Relaxed structures from a DFT study of the fcc Cu(111) / 6 atomic planes of Ta-terminated anti-CdI2-type Ta2N(0001) / fcc Cu(111) junction

They can include metastable forms and reference structures, such as a clean host or a free molecule. Learned potentials proposed many of the starting structures, and made any amorphous part.

The stack (Cu128N18Ta36), relaxed in r2SCAN under constraints:
182
Lattice="9.1515 0 0 -4.5757 7.9254 0 0 0 42" pbc="T T F"
Cu 5.28 0.203 6.5
Cu 2.816 0.813 6.5
Cu 0.352 1.423 6.5
Cu 7.04 2.032 6.5
Cu 4.576 2.642 6.5
Cu 2.112 3.251 6.5
Cu -0.352 3.861 6.5
Cu 6.336 4.471 6.5
Cu 3.872 5.08 6.5
Cu 1.408 5.69 6.5
Cu -1.056 6.3 6.5
Cu -3.52 6.909 6.5
Cu 3.168 7.519 6.5
Cu 1.408 0.406 8.559
Cu 8.096 1.016 8.559
Cu 5.632 1.626 8.559
Cu 3.168 2.235 8.559
Cu 0.704 2.845 8.559
Cu -1.76 3.455 8.559
Cu 4.928 4.064 8.559
Cu 2.464 4.674 8.559
Cu 0 5.284 8.559
Cu -2.464 5.893 8.559
Cu 4.224 6.503 8.559
Cu 1.76 7.113 8.559
Cu -0.704 7.722 8.559
Cu 6.705 0.629 10.607
Cu 4.228 1.209 10.626
Cu 1.768 1.787 10.607
Cu -0.702 2.434 10.604
Cu 5.975 3.049 10.627
Cu 3.509 3.642 10.627
Cu 1.052 4.244 10.599
Cu -1.425 4.874 10.598
Cu 5.24 5.485 10.607
Cu 2.804 6.092 10.605
Cu 0.359 6.705 10.599
Cu -2.116 7.298 10.604
Cu 4.571 7.917 10.593
Cu -0.4 3.904 12.638
Cu 1.377 5.621 12.642
Cu -0.999 6.301 12.635
Cu 5.396 0.209 12.651
Cu 2.868 0.732 12.709
Cu 0.312 1.401 12.655
Cu 7.066 2.109 12.713
Cu 4.571 2.632 12.687
Cu 2.058 3.13 12.652
Cu 6.254 4.562 12.651
Cu 3.775 5.056 12.712
Cu -3.523 6.938 12.656
Cu 3.19 7.487 12.657
Cu 0.229 2.849 14.711
Cu -1.943 3.861 14.725
Cu 2.176 4.297 14.73
Cu -2.226 6.271 14.711
Cu 1.979 6.686 14.718
Cu -0.254 7.632 14.726
Cu 1.342 0.587 14.756
Cu 7.948 0.855 14.759
Cu 5.723 1.73 14.779
Cu 3.22 2.066 14.774
Cu 4.758 4.071 14.778
Cu 4.416 6.436 14.76
Ta -0.007 5.265 16.66
Ta 6.095 0.008 16.905
Ta 1.539 2.607 16.896
Ta 7.643 2.592 16.894
Ta 3.06 5.301 16.903
Ta 6.071 5.257 16.899
Ta -1.572 7.905 16.891
Ta 4.571 7.909 16.933
Ta 4.565 2.623 16.973
N 0 3.544 18.128
N -1.501 6.123 18.128
N 1.474 6.127 18.13
N 4.551 0.839 18.184
N 1.512 0.868 18.215
N 7.62 0.857 18.215
N 3.028 3.523 18.185
N 6.118 3.502 18.183
N 4.579 6.15 18.215
Ta -1.524 4.385 19.426
Ta 1.51 4.389 19.434
Ta -0.011 7.014 19.434
Ta -0.009 1.747 19.456
Ta 3.043 1.742 19.459
Ta 6.09 1.741 19.461
Ta 4.568 4.383 19.46
Ta -3.054 7.022 19.455
Ta 3.036 7.022 19.455
Ta 1.523 2.622 21.819
Ta 4.558 2.624 21.827
Ta 7.618 2.628 21.795
Ta -0.01 5.268 21.797
Ta 3.041 5.261 21.797
Ta 6.096 5.269 21.794
Ta -1.532 7.921 21.82
Ta 1.512 7.914 21.796
Ta 4.574 7.912 21.796
N 7.609 0.865 23.035
N 1.515 6.141 23.037
N 4.569 6.149 23.036
N 1.561 0.881 23.123
N 4.534 0.888 23.125
N 0.005 3.49 23.075
N 3.03 3.464 23.125
N 6.072 3.507 23.076
N -1.521 6.167 23.075
Ta -1.531 4.387 24.302
Ta 3.038 7.026 24.298
Ta -0.025 1.708 24.351
Ta 6.116 1.75 24.36
Ta 1.496 4.405 24.366
Ta 4.541 4.416 24.358
Ta -3.065 7.002 24.356
Ta 0.029 7.031 24.362
Ta 3.04 1.744 24.596
Cu 1.134 0.381 26.524
Cu 7.793 0.556 26.476
Cu 5.17 0.776 26.526
Cu 0.794 2.771 26.536
Cu -1.687 2.923 26.493
Cu 5.061 3.174 26.536
Cu 2.818 4.06 26.53
Cu -0.194 4.984 26.499
Cu -2.725 5.253 26.491
Cu 4.209 6.142 26.477
Cu 1.693 6.451 26.479
Cu -1.306 7.214 26.537
Cu 6.817 1.535 28.538
Cu 1.343 5.127 28.542
Cu -3.608 6.516 28.537
Cu 2.66 0.378 28.607
Cu 0.147 1.034 28.598
Cu 4.42 2.107 28.607
Cu 2.041 2.767 28.61
Cu -0.476 3.411 28.603
Cu 6.239 3.968 28.602
Cu 3.867 4.617 28.6
Cu -1.213 5.801 28.605
Cu 3.042 7.035 28.558
Cu 0.535 7.528 28.601
Cu 6.558 0.118 30.625
Cu 4.101 0.722 30.65
Cu -0.864 1.96 30.645
Cu 5.851 2.568 30.647
Cu 3.405 3.182 30.65
Cu 0.933 3.773 30.649
Cu 5.177 5.032 30.645
Cu 2.699 5.611 30.625
Cu 0.241 6.188 30.646
Cu -2.229 6.837 30.648
Cu 4.447 7.45 30.624
Cu 1.623 1.348 30.65
Cu -1.532 4.393 30.66
Cu 7.975 0.54 32.692
Cu 5.512 1.15 32.692
Cu 3.048 1.759 32.692
Cu 0.584 2.369 32.692
Cu 7.272 2.979 32.692
Cu 4.808 3.588 32.692
Cu 2.344 4.198 32.692
Cu -0.12 4.808 32.692
Cu -2.584 5.417 32.692
Cu 4.104 6.027 32.692
Cu 1.64 6.637 32.692
Cu -0.824 7.246 32.692
Cu -3.288 7.856 32.692
Cu 2.696 0.337 34.751
Cu 0.232 0.947 34.751
Cu 6.92 1.556 34.751
Cu 4.456 2.166 34.751
Cu 1.992 2.776 34.751
Cu -0.472 3.385 34.751
Cu 6.216 3.995 34.751
Cu 3.752 4.605 34.751
Cu 1.288 5.214 34.751
Cu -1.176 5.824 34.751
Cu -3.64 6.433 34.751
Cu 3.048 7.043 34.751
Cu 0.584 7.653 34.751

The stack (Cu128N18Ta36), relaxed in r2SCAN under constraints:
182
Lattice="9.1515 0 0 -4.5757 7.9254 0 0 0 42" pbc="T T F"
Cu 5.28 0.203 6.5
Cu 2.816 0.813 6.5
Cu 0.352 1.423 6.5
Cu 7.04 2.032 6.5
Cu 4.576 2.642 6.5
Cu 2.112 3.251 6.5
Cu -0.352 3.861 6.5
Cu 6.336 4.471 6.5
Cu 3.872 5.08 6.5
Cu 1.408 5.69 6.5
Cu -1.056 6.3 6.5
Cu -3.52 6.909 6.5
Cu 3.168 7.519 6.5
Cu 1.408 0.406 8.559
Cu 8.096 1.016 8.559
Cu 5.632 1.626 8.559
Cu 3.168 2.235 8.559
Cu 0.704 2.845 8.559
Cu -1.76 3.455 8.559
Cu 4.928 4.064 8.559
Cu 2.464 4.674 8.559
Cu 0 5.284 8.559
Cu -2.464 5.893 8.559
Cu 4.224 6.503 8.559
Cu 1.76 7.113 8.559
Cu -0.704 7.722 8.559
Cu 6.688 0.587 10.609
Cu 4.213 1.206 10.6
Cu 1.743 1.826 10.618
Cu -0.702 2.43 10.599
Cu 5.978 3.04 10.568
Cu 3.5 3.652 10.609
Cu 1.043 4.262 10.616
Cu -1.404 4.882 10.608
Cu 5.272 5.485 10.6
Cu 2.814 6.08 10.616
Cu 0.352 6.705 10.616
Cu -2.109 7.316 10.618
Cu 4.573 7.906 10.618
Cu 7.005 2.029 12.605
Cu 4.583 2.656 12.607
Cu 6.339 4.437 12.604
Cu 5.264 0.243 12.686
Cu 2.795 0.865 12.672
Cu 0.301 1.375 12.671
Cu 2.078 3.271 12.703
Cu -0.394 3.822 12.683
Cu 3.908 5.057 12.685
Cu 1.402 5.684 12.671
Cu -1.027 6.302 12.702
Cu -3.47 6.882 12.671
Cu 3.152 7.476 12.701
Cu 7.77 1.093 14.698
Cu 3.389 2.455 14.703
Cu 0.66 2.712 14.725
Cu 5.971 3.041 14.677
Cu 2.574 4.79 14.731
Cu 0.042 5.103 14.726
Cu -2.389 5.57 14.695
Cu 4.337 6.518 14.722
Cu 1.579 7.142 14.728
Cu -0.8 7.808 14.723
Cu 1.397 0.393 14.759
Ta 5.94 1.251 16.726
Ta -1.615 3.903 16.726
Ta 4.444 3.961 16.732
Ta -0.118 1.266 16.905
Ta 2.907 1.268 16.909
Ta 1.39 3.935 16.88
Ta 2.912 6.548 16.877
Ta -3.175 6.574 16.902
Ta -0.114 6.556 16.873
N 4.468 2.191 18.083
N 7.459 2.157 18.084
N -0.149 4.783 18.147
N 2.944 4.794 18.147
N 5.996 4.767 18.086
N 1.389 7.462 18.147
N 1.398 2.175 18.158
N -1.638 7.422 18.16
N 4.431 7.431 18.158
Ta 1.399 0.392 19.418
Ta 4.45 0.399 19.405
Ta 7.493 0.4 19.4
Ta -0.133 3.034 19.406
Ta 2.931 3.037 19.402
Ta 5.973 3.036 19.371
Ta -1.656 5.668 19.407
Ta 1.396 5.677 19.409
Ta 4.451 5.672 19.405
Ta 1.389 3.928 21.748
Ta 2.92 6.565 21.748
Ta -0.132 1.28 21.755
Ta 2.921 1.276 21.754
Ta 5.975 1.281 21.752
Ta -1.654 3.927 21.772
Ta 4.453 3.923 21.75
Ta -3.178 6.561 21.775
Ta -0.131 6.567 21.766
N 1.405 2.154 23
N 4.451 2.172 23.001
N 7.506 2.179 23.034
N 2.917 4.793 22.998
N 1.375 7.449 23.032
N 4.456 7.423 23.034
N -0.142 4.813 23.051
N 5.988 4.799 23.052
N -1.66 7.426 23.053
Ta 1.379 0.417 24.328
Ta 4.421 0.439 24.318
Ta 7.498 0.398 24.26
Ta -0.084 3.038 24.318
Ta 2.923 3.038 24.297
Ta 5.964 3.012 24.33
Ta 4.427 5.637 24.317
Ta 1.425 5.687 24.314
Ta -1.655 5.676 24.412
Cu -0.3 0.949 26.472
Cu 6.343 1.291 26.473
Cu 4.115 2.159 26.487
Cu 1.569 2.44 26.485
Cu -1.363 3.244 26.525
Cu 3.088 4.506 26.485
Cu 5.25 6.647 26.519
Cu 2.731 6.87 26.466
Cu 0.317 7.144 26.517
Cu 2.663 0.191 26.561
Cu 5.518 4.229 26.565
Cu 0.598 4.686 26.553
Cu -1.647 5.677 26.894
Cu 7.498 0.385 28.579
Cu 5.014 0.942 28.569
Cu 2.599 1.626 28.626
Cu 0.071 2.259 28.573
Cu 6.691 2.816 28.633
Cu 4.3 3.449 28.626
Cu 1.872 4.008 28.622
Cu 3.686 5.882 28.567
Cu 1.224 6.396 28.628
Cu -3.721 7.796 28.632
Cu -0.608 4.603 28.751
Cu 6.058 5.301 28.754
Cu -1.25 7.106 28.755
Cu 3.63 0.608 30.717
Cu 1.156 1.218 30.688
Cu 7.847 1.805 30.664
Cu 5.372 2.401 30.689
Cu 2.922 3.027 30.704
Cu 0.474 3.624 30.716
Cu -2.018 4.231 30.731
Cu 4.664 4.848 30.716
Cu 2.238 5.46 30.687
Cu -0.226 6.07 30.731
Cu -2.716 6.705 30.732
Cu 3.979 7.297 30.663
Cu 1.517 7.9 30.663
Cu 2.215 0.172 32.751
Cu -0.249 0.782 32.751
Cu 6.439 1.391 32.751
Cu 3.975 2.001 32.751
Cu 1.511 2.611 32.751
Cu -0.953 3.22 32.751
Cu 5.735 3.83 32.751
Cu 3.271 4.44 32.751
Cu 0.807 5.049 32.751
Cu -1.657 5.659 32.751
Cu 5.031 6.268 32.751
Cu 2.567 6.878 32.751
Cu 0.103 7.488 32.751
Cu 7.495 0.375 34.809
Cu 5.031 0.985 34.809
Cu 2.567 1.595 34.809
Cu 0.103 2.204 34.809
Cu 6.791 2.814 34.809
Cu 4.327 3.423 34.809
Cu 1.863 4.033 34.809
Cu -0.601 4.643 34.809
Cu 6.087 5.252 34.809
Cu 3.623 5.862 34.809
Cu 1.159 6.472 34.809
Cu -1.305 7.081 34.809
Cu -3.769 7.691 34.809

One of the parted halves (Cu65N18Ta36), relaxed in r2SCAN with the first 26 atoms held:
119
Lattice="9.1515 0 0 -4.5757 7.9254 0 0 0 42" pbc="T T F"
Cu 6.598 0.148 6.5
Cu 4.135 0.758 6.5
Cu 1.671 1.367 6.5
Cu -0.793 1.977 6.5
Cu 5.895 2.587 6.5
Cu 3.431 3.196 6.5
Cu 0.967 3.806 6.5
Cu -1.497 4.416 6.5
Cu 5.191 5.025 6.5
Cu 2.727 5.635 6.5
Cu 0.263 6.245 6.5
Cu -2.201 6.854 6.5
Cu 4.487 7.464 6.5
Cu 2.727 0.351 8.559
Cu 0.263 0.961 8.559
Cu 6.95 1.571 8.559
Cu 4.487 2.18 8.559
Cu 2.023 2.79 8.559
Cu -0.441 3.399 8.559
Cu 6.246 4.009 8.559
Cu 3.783 4.619 8.559
Cu 1.319 5.228 8.559
Cu -1.145 5.838 8.559
Cu -3.609 6.448 8.559
Cu 3.079 7.057 8.559
Cu 0.615 7.667 8.559
Cu 7.999 0.548 10.646
Cu 5.539 1.151 10.646
Cu 3.082 1.746 10.579
Cu 0.591 2.378 10.579
Cu 7.278 2.99 10.619
Cu 4.853 3.601 10.594
Cu 2.384 4.218 10.58
Cu -0.107 4.825 10.593
Cu -2.557 5.423 10.607
Cu 4.145 6.048 10.62
Cu 1.671 6.645 10.646
Cu -0.791 7.231 10.62
Cu -3.264 7.842 10.592
Cu 1.62 1.342 12.557
Cu 3.46 3.153 12.56
Cu 0.972 3.843 12.56
Cu 6.593 0.14 12.743
Cu 4.088 0.652 12.678
Cu -0.861 2.053 12.677
Cu 5.831 2.568 12.739
Cu -1.508 4.441 12.682
Cu 5.217 5.002 12.683
Cu 2.825 5.637 12.679
Cu 0.295 6.189 12.735
Cu -2.233 6.824 12.68
Cu 4.502 7.51 12.738
Cu 2.014 2.773 14.417
Cu 2.286 0.322 14.756
Cu 0.059 1.318 14.779
Cu 6.776 1.595 14.842
Cu 4.254 1.808 14.784
Cu -0.247 3.765 14.755
Cu 6.415 3.96 14.82
Cu 4.005 4.236 14.755
Cu 1.732 5.192 14.781
Cu -1.211 5.993 14.819
Cu 5.415 6.299 14.82
Cu 3.187 7.165 14.84
Cu 0.656 7.486 14.842
Ta 2.014 2.777 16.897
Ta 0.481 0.1 16.992
Ta 3.581 0.139 16.985
Ta 6.589 0.134 17.027
Ta -1.053 2.738 16.984
Ta 5.099 2.788 16.994
Ta -2.56 5.418 17.032
Ta 0.464 5.441 16.992
Ta 3.514 5.451 16.984
N 0.505 1.898 18.264
N 3.53 1.91 18.264
N 6.589 1.895 18.315
N -1.032 4.521 18.283
N 2.008 4.523 18.265
N 5.047 4.544 18.283
N -2.548 7.193 18.283
N 0.491 7.178 18.316
N 3.54 7.182 18.316
Ta 2.017 1.021 19.552
Ta 5.061 1.022 19.572
Ta 8.121 1.018 19.572
Ta 0.491 3.655 19.553
Ta 3.536 3.659 19.553
Ta 6.591 3.661 19.572
Ta -1.038 6.301 19.572
Ta 2.012 6.295 19.572
Ta 5.066 6.299 19.571
Ta 0.491 0.136 21.918
Ta 3.54 0.134 21.919
Ta 6.591 0.134 21.921
Ta -1.036 2.776 21.919
Ta 2.015 2.776 21.915
Ta 5.064 2.776 21.918
Ta -2.561 5.418 21.924
Ta 0.491 5.417 21.918
Ta 3.541 5.418 21.918
N 0.493 1.897 23.172
N 3.536 1.897 23.172
N 6.59 1.898 23.172
N -1.034 4.536 23.173
N 2.015 4.533 23.171
N 5.063 4.536 23.173
N -2.561 7.181 23.173
N 0.487 7.177 23.172
N 3.544 7.178 23.172
Ta 2.015 1.016 24.441
Ta 5.064 1.015 24.435
Ta 8.118 1.015 24.436
Ta 0.491 3.655 24.441
Ta 3.539 3.655 24.441
Ta 6.59 3.656 24.438
Ta -1.035 6.298 24.438
Ta 2.015 6.296 24.435
Ta 5.065 6.298 24.439

One of the parted halves (Cu65), relaxed in r2SCAN with the first 26 atoms held:
65
Lattice="9.1515 0 0 -4.5757 7.9254 0 0 0 42" pbc="T T F"
Cu 5.298 0.197 32.902
Cu 2.834 0.807 32.902
Cu 0.37 1.416 32.902
Cu 7.058 2.026 32.902
Cu 4.594 2.636 32.902
Cu 2.13 3.245 32.902
Cu -0.334 3.855 32.902
Cu 6.354 4.465 32.902
Cu 3.89 5.074 32.902
Cu 1.426 5.684 32.902
Cu -1.038 6.293 32.902
Cu -3.501 6.903 32.902
Cu 3.186 7.513 32.902
Cu 1.426 0.4 34.96
Cu 8.114 1.01 34.96
Cu 5.65 1.62 34.96
Cu 3.186 2.229 34.96
Cu 0.722 2.839 34.96
Cu -1.742 3.448 34.96
Cu 4.946 4.058 34.96
Cu 2.482 4.668 34.96
Cu 0.018 5.277 34.96
Cu -2.446 5.887 34.96
Cu 4.242 6.497 34.96
Cu 1.778 7.106 34.96
Cu -0.686 7.716 34.96
Cu 5.296 0.192 26.764
Cu 2.833 0.803 26.763
Cu 0.368 1.413 26.761
Cu 7.057 2.022 26.758
Cu 4.592 2.633 26.764
Cu 2.129 3.242 26.763
Cu -0.335 3.851 26.758
Cu 6.353 4.461 26.76
Cu 3.888 5.071 26.761
Cu 1.426 5.68 26.763
Cu -1.038 6.29 26.762
Cu -3.503 6.899 26.762
Cu 3.185 7.509 26.762
Cu 1.424 0.398 28.797
Cu 8.111 1.009 28.796
Cu 5.649 1.618 28.797
Cu 3.186 2.226 28.799
Cu 0.72 2.836 28.797
Cu -1.743 3.446 28.795
Cu 4.945 4.058 28.798
Cu 2.482 4.665 28.799
Cu 0.018 5.275 28.797
Cu -2.446 5.884 28.797
Cu 4.243 6.496 28.798
Cu 1.778 7.103 28.798
Cu -0.688 7.713 28.798
Cu 6.704 0.603 30.849
Cu 1.777 1.822 30.85
Cu -0.688 2.432 30.849
Cu 6 3.041 30.849
Cu -1.391 4.87 30.849
Cu 0.368 6.699 30.85
Cu 4.241 1.212 30.85
Cu 3.537 3.651 30.851
Cu 1.072 4.26 30.85
Cu 5.298 5.48 30.851
Cu 2.833 6.09 30.85
Cu -2.097 7.309 30.85
Cu -4.56 7.92 30.85
